Relaxed structures from a DFT study of NbN (Fm-3m); in tension along [110]

They can include metastable forms, forms that only their symmetry keeps from distorting, and reference structures, such as a clean host or a free molecule. Many lattices were held, and may come from another functional.

The crystal (NbN), relaxed in r2SCAN with its tensile strain held at 1% and its other strains free:
{"group": "Immm", "cell": {"a": 3.098, "b": 3.15, "c": 4.408}, "sites": [["N", "2c", 0, 0, 0.5], ["Nb", "2a", 0, 0, 0]]}

The crystal (NbN), relaxed in r2SCAN with its tensile strain held at 2.5% and its other strains free:
{"group": "Immm", "cell": {"a": 3.069, "b": 3.197, "c": 4.402}, "sites": [["N", "2c", 0, 0, 0.5], ["Nb", "2a", 0, 0, 0]]}

The crystal (NbN), relaxed in r2SCAN with its tensile strain held at 5% and its other strains free:
{"group": "Immm", "cell": {"a": 3.024, "b": 3.275, "c": 4.387}, "sites": [["N", "2c", 0, 0, 0.5], ["Nb", "2a", 0, 0, 0]]}

The crystal (NbN), relaxed in r2SCAN with its tensile strain held at 7.5% and its other strains free:
{"group": "Immm", "cell": {"a": 2.97, "b": 3.353, "c": 4.37}, "sites": [["N", "2c", 0, 0, 0.5], ["Nb", "2a", 0, 0, 0]]}

The crystal (NbN), relaxed in r2SCAN with its tensile strain held at 6.25% and its other strains free:
{"group": "Immm", "cell": {"a": 3.0, "b": 3.314, "c": 4.378}, "sites": [["N", "2c", 0, 0, 0.5], ["Nb", "2a", 0, 0, 0]]}

The crystal (NbN), relaxed in r2SCAN with its tensile strain held at 6.88% and its other strains free:
{"group": "Immm", "cell": {"a": 2.987, "b": 3.334, "c": 4.374}, "sites": [["N", "2c", 0, 0, 0.5], ["Nb", "2a", 0, 0, 0]]}

The crystal (NbN), relaxed in r2SCAN with its tensile strain held at 7.19% and its other strains free:
{"group": "Immm", "cell": {"a": 2.979, "b": 3.343, "c": 4.371}, "sites": [["N", "2c", 0, 0, 0.5], ["Nb", "2a", 0, 0, 0]]}

The crystal (NbN), relaxed in r2SCAN with its tensile strain held at 6.61% and its other strains free:
{"group": "Immm", "cell": {"a": 2.992, "b": 3.325, "c": 4.375}, "sites": [["N", "2c", 0, 0, 0.5], ["Nb", "2a", 0, 0, 0]]}

The crystal (NbN), relaxed in PBEsol with its tensile strain held at 1% and its other strains free:
{"group": "Immm", "cell": {"a": 3.076, "b": 3.129, "c": 4.378}, "sites": [["N", "2c", 0, 0, 0.5], ["Nb", "2a", 0, 0, 0]]}

The crystal (NbN), relaxed in PBEsol with its tensile strain held at 2.5% and its other strains free:
{"group": "Immm", "cell": {"a": 3.048, "b": 3.175, "c": 4.372}, "sites": [["N", "2c", 0, 0, 0.5], ["Nb", "2a", 0, 0, 0]]}

The crystal (NbN), relaxed in PBEsol with its tensile strain held at 5% and its other strains free:
{"group": "Immm", "cell": {"a": 3.003, "b": 3.252, "c": 4.359}, "sites": [["N", "2c", 0, 0, 0.5], ["Nb", "2a", 0, 0, 0]]}

The crystal (NbN), relaxed in PBEsol with its tensile strain held at 7.5% and its other strains free:
{"group": "Immm", "cell": {"a": 2.954, "b": 3.33, "c": 4.344}, "sites": [["N", "2c", 0, 0, 0.5], ["Nb", "2a", 0, 0, 0]]}

The crystal (NbN), relaxed in PBEsol with its tensile strain held at 6.25% and its other strains free:
{"group": "Immm", "cell": {"a": 2.98, "b": 3.291, "c": 4.351}, "sites": [["N", "2c", 0, 0, 0.5], ["Nb", "2a", 0, 0, 0]]}

The crystal (NbN), relaxed in PBEsol with its tensile strain held at 6.88% and its other strains free:
{"group": "Immm", "cell": {"a": 2.967, "b": 3.311, "c": 4.348}, "sites": [["N", "2c", 0, 0, 0.5], ["Nb", "2a", 0, 0, 0]]}

The crystal (NbN), relaxed in PBEsol with its tensile strain held at 10% and its other strains free:
{"group": "Immm", "cell": {"a": 2.892, "b": 3.407, "c": 4.33}, "sites": [["N", "2c", 0, 0, 0.5], ["Nb", "2a", 0, 0, 0]]}

The crystal (NbN), relaxed in PBEsol with its tensile strain held at 8.75% and its other strains free:
{"group": "Immm", "cell": {"a": 2.919, "b": 3.369, "c": 4.338}, "sites": [["N", "2c", 0, 0, 0.5], ["Nb", "2a", 0, 0, 0]]}

The crystal (NbN), relaxed in PBEsol with its tensile strain held at 8.12% and its other strains free:
{"group": "Immm", "cell": {"a": 2.937, "b": 3.349, "c": 4.341}, "sites": [["N", "2c", 0, 0, 0.5], ["Nb", "2a", 0, 0, 0]]}

The crystal (NbN), relaxed in PBEsol with its tensile strain held at 7.81% and its other strains free:
{"group": "Immm", "cell": {"a": 2.945, "b": 3.339, "c": 4.342}, "sites": [["N", "2c", 0, 0, 0.5], ["Nb", "2a", 0, 0, 0]]}

The crystal (NbN), relaxed in PBEsol with its tensile strain held at 7.22% and its other strains free:
{"group": "Immm", "cell": {"a": 2.96, "b": 3.321, "c": 4.345}, "sites": [["N", "2c", 0, 0, 0.5], ["Nb", "2a", 0, 0, 0]]}

The crystal (NbN), relaxed in RPBE with its tensile strain held at 1% and its other strains free:
{"group": "Immm", "cell": {"a": 3.12, "b": 3.172, "c": 4.439}, "sites": [["N", "2c", 0, 0, 0.5], ["Nb", "2a", 0, 0, 0]]}

The crystal (NbN), relaxed in RPBE with its tensile strain held at 2.5% and its other strains free:
{"group": "Immm", "cell": {"a": 3.092, "b": 3.219, "c": 4.432}, "sites": [["N", "2c", 0, 0, 0.5], ["Nb", "2a", 0, 0, 0]]}

The crystal (NbN), relaxed in RPBE with its tensile strain held at 5% and its other strains free:
{"group": "Immm", "cell": {"a": 3.048, "b": 3.298, "c": 4.417}, "sites": [["N", "2c", 0, 0, 0.5], ["Nb", "2a", 0, 0, 0]]}

The crystal (NbN), relaxed in RPBE with its tensile strain held at 7.5% and its other strains free:
{"group": "Immm", "cell": {"a": 3.0, "b": 3.376, "c": 4.398}, "sites": [["N", "2c", 0, 0, 0.5], ["Nb", "2a", 0, 0, 0]]}

The crystal (NbN), relaxed in RPBE with its tensile strain held at 6.25% and its other strains free:
{"group": "Immm", "cell": {"a": 3.025, "b": 3.337, "c": 4.408}, "sites": [["N", "2c", 0, 0, 0.5], ["Nb", "2a", 0, 0, 0]]}

The crystal (NbN), relaxed in RPBE with its tensile strain held at 10% and its other strains free:
{"group": "Immm", "cell": {"a": 2.937, "b": 3.455, "c": 4.383}, "sites": [["N", "2c", 0, 0, 0.5], ["Nb", "2a", 0, 0, 0]]}

The crystal (NbN), relaxed in RPBE with its tensile strain held at 6.88% and its other strains free:
{"group": "Immm", "cell": {"a": 3.013, "b": 3.357, "c": 4.403}, "sites": [["N", "2c", 0, 0, 0.5], ["Nb", "2a", 0, 0, 0]]}
